Relaxed structures from a DFT study of an interstitial N2 molecule in amorphous Ga-Zn oxide (Ga:Zn = 2:1)

They can include metastable forms and reference structures, such as a clean host or a free molecule. Learned potentials proposed many of the starting structures, and made any amorphous part.

A periodic cell (Ga48N2O96Zn24), relaxed in r2SCAN:
170
Lattice="12.7739 0 0 0 12.7739 0 0 0 12.7739" pbc="T T T"
Ga 8.868 1.664 0.044
O 4.835 4.083 0.016
N 2.788 1.751 0.164
Ga 0.837 4.418 0.209
O 7.281 4.968 0.29
Ga 4.663 11.632 0.282
O 2.82 11.597 0.442
Ga 9.057 11.466 0.493
Ga 3.62 5.378 0.663
Ga 4.182 8.447 0.716
O 10.807 7.876 0.992
O 0.028 10.023 1.019
O 9.807 0.252 1.15
Ga 1.927 10.034 1.117
O 12.655 0.859 1.181
Ga 7.074 8.952 1.229
Ga 11.481 6.207 1.288
O 7.68 2.39 1.355
Ga 6.159 3.782 1.436
Zn 1.581 12.764 1.372
O 7.705 10.678 1.457
O 2.193 4.322 1.565
Zn 8.306 5.804 1.78
O 5.433 12.405 1.757
O 12.596 3.823 1.88
O 10.093 5.123 1.945
O 8.214 7.738 2.077
O 5.559 8.323 2.061
Ga 11.198 0.692 2.282
Zn 2.705 2.623 2.343
O 3.027 8.929 2.277
O 4.113 5.908 2.432
O 10.358 10.162 2.447
O 4.827 2.925 2.53
Ga 9.815 8.442 2.499
O 12.69 6.452 2.649
O 2.752 0.75 2.743
O 1.31 11.28 2.724
O 6.802 5.069 2.823
Ga 12.271 10.599 2.776
Ga 11.027 3.813 2.864
Zn 4.731 1.026 2.984
Ga 8.385 1.787 2.992
O 10.254 2.155 2.992
Ga 6.616 11.772 3.035
Ga 0.905 4.724 3.213
Zn 2.943 7.248 3.288
Zn 5.979 6.894 3.396
O 8.174 12.746 3.397
O 11.471 12.177 3.519
Zn 4.515 9.524 3.621
Zn 4.096 4.448 3.716
Zn 9.606 11.458 3.781
O 6.28 10.236 3.909
O 2.222 3.478 4.044
O 10.262 7.42 4.012
O 12.656 9.196 4.018
Ga 12.132 7.387 4.143
O 1.816 6.058 4.243
Ga 2.21 12.19 4.156
O 7.596 2.533 4.425
O 12.002 4.309 4.369
O 5.586 0.153 4.472
Zn 7.157 4.379 4.631
O 4.428 7.651 4.633
O 3.444 10.828 4.688
O 7.294 7.522 4.83
Zn 7.388 9.428 5.195
O 5.234 4.618 5.268
Ga 8.933 6.894 5.293
O 9.082 10.392 5.283
O 2.667 0.794 5.369
Zn 7.083 0.959 5.42
O 0.786 11.653 5.409
Ga 1.958 2.513 5.609
O 8.734 5.08 5.604
Ga 0.282 9.893 5.694
O 0.188 1.887 5.85
O 12.544 7.054 5.9
Ga 1.258 5.955 5.976
Zn 4.379 0.329 6.119
Ga 11.967 3.517 6.066
O 10.236 2.673 6.317
Ga 12.749 0.164 6.421
Ga 4.322 7.14 6.362
Ga 3.285 10.326 6.428
O 0.972 4.254 6.519
O 8.268 0.084 6.637
Ga 4.993 3.375 6.574
O 1.748 9.315 6.616
O 10.943 12.561 6.607
Ga 10.183 10.856 6.667
O 9.468 7.782 6.822
O 11.62 9.753 6.77
O 5.726 1.642 6.86
O 3.261 2.964 6.868
O 2.641 6.606 7.027
Ga 9.677 1.124 7.148
Ga 9.363 4.21 7.148
O 4.1 8.864 7.274
O 6.853 9.672 7.349
Zn 11.408 7.838 7.369
O 11.221 4.691 7.457
O 3.572 11.812 7.469
O 5.651 6.879 7.707
O 6.044 3.938 7.944
Ga 8.444 8.791 7.935
Zn 7.52 11.597 7.913
Ga 2.042 8.128 8.075
O 8.454 2.604 8.215
O 9.21 10.467 8.248
O 0.498 12.616 8.205
Zn 2.292 3.814 8.251
O 8.461 5.332 8.429
Ga 5.608 8.677 8.351
Ga 6.601 2.081 8.534
Ga 6.61 5.535 8.556
O 0.256 8.18 8.612
O 0.675 2.942 8.823
Ga 2.237 12.044 8.76
O 10.282 0.902 9
Ga 12.211 4.25 8.977
O 6.906 0.228 9.109
O 10.702 7.259 9.263
O 7.813 7.859 9.38
Ga 11.819 12.712 9.441
O 2.028 10.355 9.488
Ga 9.53 2.421 9.749
O 3.277 4.548 9.728
Ga 9.12 6.542 9.693
O 2.688 7.543 9.72
Zn 0.164 9.894 9.747
O 2.659 0.683 9.833
O 0.419 5.632 9.831
O 11.409 10.992 9.766
O 10.849 3.633 10.037
O 5.095 9.148 10.015
O 5.578 2.353 10.059
Ga 12.321 7.232 10.096
Zn 4.433 0.899 10.315
Zn 1.209 1.878 10.293
Zn 9.621 10.546 10.309
O 6.418 5.298 10.444
Ga 2.269 5.899 10.423
O 7.617 10.649 10.572
Zn 3.139 9.204 10.692
Zn 4.815 3.98 10.77
Ga 7.004 12.396 10.834
O 12.515 0.675 10.946
O 8.324 2.677 11.159
Ga 6.432 9.407 11.225
O 9.238 5.589 11.258
O 12.432 8.61 11.273
Ga 7.815 4.434 11.387
O 5.288 12.406 11.491
Zn 10.725 4.376 11.834
O 0.683 2.929 11.932
O 8.326 0.043 12.015
O 2.141 5.573 12.208
Zn 6.261 6.487 12.168
O 10.068 10.316 12.237
N 3.639 1.889 12.258
O 7.237 8.159 12.282
Ga 12.146 1.719 12.405
O 12.116 5.513 12.507
O 2.652 8.982 12.511
O 4.468 6.867 12.585
O 10.525 2.56 12.654
Ga 11.514 9.25 12.716
O 5.31 9.907 12.738

A periodic cell (Ga48N2O96Zn24), relaxed in HSE06:
170
Lattice="12.7739 0 0 0 12.7739 0 0 0 12.7739" pbc="T T T"
Ga 8.867 1.662 0.035
O 4.841 4.093 0.011
N 2.823 1.735 0.15
Ga 0.842 4.41 0.217
O 7.283 4.961 0.277
Ga 4.659 11.629 0.282
Ga 9.045 11.468 0.48
O 2.821 11.591 0.457
Ga 3.619 5.372 0.663
Ga 4.189 8.447 0.72
O 10.82 7.864 0.995
O 0.037 10.013 1.031
O 9.794 0.247 1.146
Ga 1.934 10.025 1.123
O 12.644 0.843 1.171
Ga 7.086 8.939 1.224
O 7.683 2.382 1.345
Ga 11.486 6.194 1.299
Ga 6.159 3.78 1.425
O 7.713 10.661 1.443
Zn 1.57 12.749 1.391
O 2.194 4.322 1.568
Zn 8.312 5.786 1.768
O 5.432 12.393 1.756
O 12.605 3.821 1.895
O 10.102 5.114 1.957
O 8.228 7.724 2.058
O 5.571 8.323 2.055
Ga 11.192 0.679 2.269
O 3.038 8.926 2.278
Zn 2.696 2.624 2.362
O 4.113 5.901 2.43
O 4.827 2.914 2.51
Ga 9.823 8.42 2.496
O 10.372 10.133 2.465
O 2.74 0.749 2.749
O 12.681 6.446 2.662
O 1.31 11.271 2.738
O 6.804 5.06 2.808
Ga 12.275 10.585 2.785
Ga 11.037 3.802 2.869
Zn 4.72 1.016 2.966
Ga 8.396 1.769 2.972
O 10.26 2.146 2.973
Ga 6.602 11.779 3.05
Ga 0.906 4.724 3.222
Zn 2.956 7.236 3.29
Zn 5.989 6.899 3.391
O 8.17 12.734 3.38
O 11.466 12.166 3.499
Zn 4.506 9.524 3.633
Zn 4.12 4.434 3.702
Zn 9.603 11.442 3.769
O 6.269 10.242 3.912
O 10.267 7.416 4.015
O 12.668 9.192 4.033
O 2.222 3.488 4.054
Ga 12.134 7.389 4.15
O 1.801 6.067 4.243
Ga 2.206 12.189 4.164
O 7.628 2.52 4.407
O 12.004 4.294 4.373
O 5.586 0.162 4.467
Zn 7.174 4.359 4.612
O 4.429 7.647 4.64
O 3.436 10.833 4.708
O 7.31 7.531 4.814
O 5.26 4.57 5.246
Zn 7.387 9.435 5.19
Ga 8.936 6.894 5.291
O 9.075 10.411 5.293
O 2.662 0.8 5.365
Zn 7.082 0.972 5.414
O 0.778 11.662 5.414
Ga 1.959 2.518 5.612
O 8.737 5.084 5.604
Ga 0.286 9.901 5.702
O 0.194 1.893 5.873
O 12.544 7.052 5.904
Ga 1.255 5.957 5.973
Zn 4.372 0.338 6.118
Ga 11.971 3.519 6.072
O 10.24 2.678 6.332
Ga 12.745 0.17 6.429
Ga 4.308 7.179 6.375
Ga 3.281 10.341 6.447
O 0.973 4.262 6.523
O 8.264 0.104 6.646
Ga 4.997 3.373 6.574
O 1.744 9.338 6.646
O 10.941 12.564 6.614
Ga 10.181 10.861 6.67
O 9.46 7.791 6.815
O 11.614 9.759 6.756
O 5.726 1.645 6.861
O 3.264 2.975 6.861
O 2.629 6.636 7.018
Ga 9.369 4.217 7.143
Ga 9.68 1.129 7.15
O 4.117 8.887 7.269
Zn 11.399 7.848 7.362
O 6.858 9.672 7.355
O 11.225 4.684 7.461
O 3.558 11.826 7.479
O 5.64 6.884 7.706
O 6.041 3.943 7.94
Ga 8.445 8.796 7.933
Zn 7.527 11.605 7.912
Ga 2.01 8.126 8.081
O 8.451 2.61 8.221
O 9.209 10.467 8.249
O 0.491 12.625 8.21
Zn 2.304 3.819 8.253
O 8.455 5.336 8.415
Ga 5.617 8.679 8.352
Ga 6.606 2.083 8.528
Ga 6.606 5.538 8.545
O 0.237 8.199 8.619
O 0.689 2.968 8.842
Ga 2.225 12.055 8.771
O 10.283 0.915 8.997
Ga 12.216 4.26 8.982
O 6.884 0.221 9.115
O 10.69 7.263 9.259
O 7.812 7.853 9.364
Ga 11.811 12.72 9.44
O 2.016 10.383 9.518
Ga 9.532 2.431 9.744
O 3.275 4.575 9.725
Ga 9.112 6.538 9.681
O 2.661 7.552 9.72
O 2.668 0.691 9.829
O 0.406 5.652 9.835
Zn 0.159 9.906 9.775
O 11.403 11.007 9.772
O 5.57 2.355 10.037
O 10.853 3.635 10.03
O 5.1 9.145 10.012
Ga 12.304 7.246 10.09
Zn 4.458 0.871 10.274
Zn 1.21 1.88 10.298
Zn 9.625 10.542 10.321
O 6.424 5.295 10.432
Ga 2.256 5.907 10.431
O 7.615 10.646 10.587
Zn 3.135 9.208 10.691
Zn 4.815 3.983 10.753
Ga 7.003 12.39 10.835
O 12.511 0.684 10.937
O 8.33 2.683 11.153
O 9.236 5.578 11.239
Ga 6.422 9.412 11.232
O 12.412 8.61 11.277
Ga 7.813 4.433 11.377
O 5.292 12.408 11.497
Zn 10.727 4.37 11.828
O 8.326 0.045 12.006
O 0.69 2.918 11.952
N 3.654 1.888 12.238
O 2.14 5.565 12.209
Zn 6.248 6.477 12.162
O 10.077 10.318 12.25
O 7.216 8.155 12.277
Ga 12.149 1.714 12.402
O 12.116 5.49 12.527
O 2.661 8.985 12.518
O 10.524 2.545 12.636
O 4.462 6.865 12.597
Ga 11.515 9.248 12.732
O 5.3 9.91 12.732

A periodic cell (Ga48O96Zn24), relaxed in r2SCAN:
168
Lattice="12.7739 0 0 0 12.7739 0 0 0 12.7739" pbc="T T T"
O 4.792 4.019 0.022
Ga 8.899 1.671 0.055
Ga 0.877 4.422 0.196
O 7.257 4.967 0.284
Ga 4.669 11.659 0.305
O 2.822 11.614 0.398
Ga 9.074 11.473 0.496
Ga 3.646 5.383 0.651
Ga 4.203 8.461 0.709
O 10.832 7.868 0.979
O 0.047 10.025 1.016
Ga 1.944 10.049 1.101
O 9.82 0.257 1.167
O 12.655 0.836 1.188
Ga 7.101 8.961 1.231
Zn 1.607 0.03 1.306
Ga 11.511 6.198 1.28
O 7.706 2.397 1.361
Ga 6.16 3.777 1.429
O 7.725 10.683 1.455
O 2.211 4.37 1.562
Zn 8.318 5.791 1.77
O 5.432 12.389 1.796
O 12.616 3.832 1.878
O 10.112 5.12 1.93
O 8.234 7.729 2.061
O 5.579 8.342 2.056
Zn 2.756 2.661 2.222
Ga 11.211 0.689 2.302
O 3.043 8.942 2.268
O 4.146 5.915 2.428
O 10.378 10.153 2.44
O 4.857 2.939 2.544
Ga 9.836 8.431 2.486
O 2.781 0.818 2.615
O 12.709 6.457 2.647
O 1.33 11.316 2.696
O 6.823 5.069 2.821
Ga 12.291 10.605 2.769
Ga 11.05 3.814 2.861
Zn 4.732 1.042 2.985
Ga 8.402 1.789 3
O 10.274 2.157 3.003
Ga 6.617 11.791 3.081
Ga 0.931 4.724 3.208
Zn 2.965 7.252 3.276
Zn 5.994 6.893 3.382
O 8.192 12.748 3.409
O 11.483 12.166 3.53
Zn 4.536 9.525 3.616
Zn 4.103 4.452 3.718
Zn 9.614 11.443 3.773
O 6.295 10.239 3.929
O 2.248 3.476 4.001
O 10.28 7.423 4.009
O 12.683 9.208 4.013
Ga 12.15 7.398 4.137
Ga 2.22 12.183 4.122
O 1.84 6.062 4.24
O 7.622 2.536 4.438
O 12.023 4.309 4.37
O 5.607 0.172 4.477
Zn 7.169 4.38 4.628
O 4.445 7.657 4.625
O 3.457 10.834 4.675
O 7.311 7.526 4.821
Zn 7.404 9.428 5.209
O 2.719 0.805 5.259
O 5.247 4.612 5.271
Ga 8.947 6.898 5.291
O 9.096 10.395 5.288
Zn 7.104 0.971 5.44
O 0.814 11.667 5.409
Ga 1.984 2.506 5.553
O 8.747 5.084 5.607
Ga 0.295 9.907 5.692
O 0.222 1.891 5.85
O 12.561 7.065 5.895
Ga 1.274 5.965 5.971
Zn 4.391 0.34 6.112
Ga 11.987 3.521 6.067
O 10.255 2.676 6.325
Ga 12.767 0.17 6.427
Ga 4.335 7.162 6.358
Ga 3.295 10.347 6.422
O 0.991 4.265 6.526
Ga 4.999 3.369 6.573
O 1.761 9.331 6.616
O 10.963 12.571 6.614
O 8.286 0.081 6.651
Ga 10.193 10.87 6.67
O 3.265 2.927 6.844
O 9.482 7.79 6.821
O 11.633 9.766 6.766
O 5.738 1.641 6.874
O 2.654 6.627 7.019
Ga 9.691 1.13 7.155
Ga 9.373 4.214 7.151
O 4.125 8.89 7.26
Zn 11.419 7.847 7.363
O 6.875 9.683 7.358
O 11.235 4.69 7.461
O 3.56 11.845 7.455
O 5.659 6.888 7.706
Ga 8.464 8.799 7.942
Zn 7.537 11.609 7.942
O 6.027 3.932 7.965
Ga 2.047 8.142 8.07
O 8.455 2.616 8.223
Zn 2.293 3.802 8.221
O 0.525 12.638 8.211
Ga 5.624 8.688 8.349
O 9.23 10.475 8.259
O 8.456 5.335 8.431
Ga 6.591 2.088 8.559
Ga 6.602 5.534 8.559
O 0.262 8.196 8.608
Ga 2.256 12.064 8.78
O 0.696 2.948 8.867
O 10.299 0.919 9.001
Ga 12.225 4.255 8.981
O 6.922 0.252 9.127
O 10.71 7.251 9.261
O 7.827 7.87 9.386
Ga 11.845 12.743 9.447
O 2.042 10.37 9.49
Ga 9.543 2.434 9.749
O 3.287 4.556 9.69
Ga 9.123 6.543 9.694
O 2.701 7.557 9.709
Zn 0.174 9.911 9.746
O 0.43 5.644 9.824
O 11.429 11.021 9.772
O 2.675 0.679 9.892
O 10.862 3.647 10.048
O 5.107 9.165 10.011
O 5.572 2.368 10.104
Ga 12.33 7.242 10.09
Zn 9.637 10.578 10.313
Zn 4.408 0.952 10.421
Zn 1.265 1.909 10.354
O 6.408 5.304 10.446
Ga 2.283 5.905 10.396
O 7.616 10.685 10.57
Zn 3.153 9.215 10.687
Zn 4.775 3.985 10.8
O 12.525 0.716 10.948
Ga 7.015 12.436 10.855
O 8.344 2.682 11.168
Ga 6.439 9.439 11.226
O 9.223 5.589 11.264
O 12.443 8.62 11.266
Ga 7.799 4.428 11.383
O 5.318 12.5 11.564
Zn 10.709 4.39 11.844
O 8.365 0.056 12.013
O 0.841 2.843 12.054
Zn 6.287 6.515 12.144
O 2.168 5.58 12.181
O 10.083 10.323 12.235
O 7.248 8.186 12.276
Ga 12.181 1.732 12.428
O 12.141 5.492 12.496
O 2.667 8.985 12.505
O 4.495 6.871 12.586
O 10.557 2.573 12.663
Ga 11.528 9.255 12.713
O 5.307 9.935 12.724
